Relaxed crystal structures

SrMg2N2 (P-3m1), relaxed in r2SCAN:
{"group": "P-3m1", "cell": {"a": 3.611, "c": 6.346}, "sites": [["Sr", "1a", 0, 0, 0], ["Mg", "2d", "1/3", "2/3", 0.3694], ["N", "2d", "1/3", "2/3", 0.7195]]}

SrCa2Sb2 (P-3m1), relaxed in r2SCAN:
{"group": "P-3m1", "cell": {"a": 5.132, "c": 8.002}, "sites": [["Sr", "1a", 0, 0, 0], ["Ca", "2d", "1/3", "2/3", 0.3546], ["Sb", "2d", "1/3", "2/3", 0.761]]}

Ba2SrSb2 (Pnma), relaxed in r2SCAN:
{"group": "Pnma", "cell": {"a": 13.274, "b": 5.068, "c": 12.683}, "sites": [["Sr", "4c", 0.7272, 0.25, 0.3043], ["Ba", "4c", 0.6134, 0.75, 0.0521], ["Ba", "4c", 0.4506, 0.75, 0.376], ["Sb", "4c", 0.4933, 0.25, 0.1962], ["Sb", "4c", 0.699, 0.75, 0.4852]]}

SrCa2Sb2 (Pnma), relaxed in r2SCAN:
{"group": "Pnma", "cell": {"a": 12.377, "b": 4.705, "c": 11.857}, "sites": [["Ca", "4c", 0.7283, 0.25, 0.3036], ["Ca", "4c", 0.612, 0.75, 0.0527], ["Sr", "4c", 0.4503, 0.75, 0.3715], ["Sb", "4c", 0.4963, 0.25, 0.1855], ["Sb", "4c", 0.7021, 0.75, 0.4917]]}

SrCa2Sb2 (Pnma), relaxed in r2SCAN:
{"group": "Pnma", "cell": {"a": 12.596, "b": 4.576, "c": 11.917}, "sites": [["Sr", "4c", 0.7303, 0.25, 0.3014], ["Ca", "4c", 0.6143, 0.75, 0.0525], ["Ca", "4c", 0.4582, 0.75, 0.3723], ["Sb", "4c", 0.4951, 0.25, 0.1863], ["Sb", "4c", 0.6908, 0.75, 0.5066]]}

SrMg2Bi2 (P-3m1), relaxed in r2SCAN:
{"group": "P-3m1", "cell": {"a": 4.818, "c": 7.983}, "sites": [["Sr", "1a", 0, 0, 0], ["Mg", "2d", "1/3", "2/3", 0.3746], ["Bi", "2d", "1/3", "2/3", 0.7458]]}

SrCa2Bi2 (P-3m1), relaxed in r2SCAN:
{"group": "P-3m1", "cell": {"a": 5.213, "c": 8.122}, "sites": [["Sr", "1a", 0, 0, 0], ["Ca", "2d", "1/3", "2/3", 0.355], ["Bi", "2d", "1/3", "2/3", 0.7633]]}
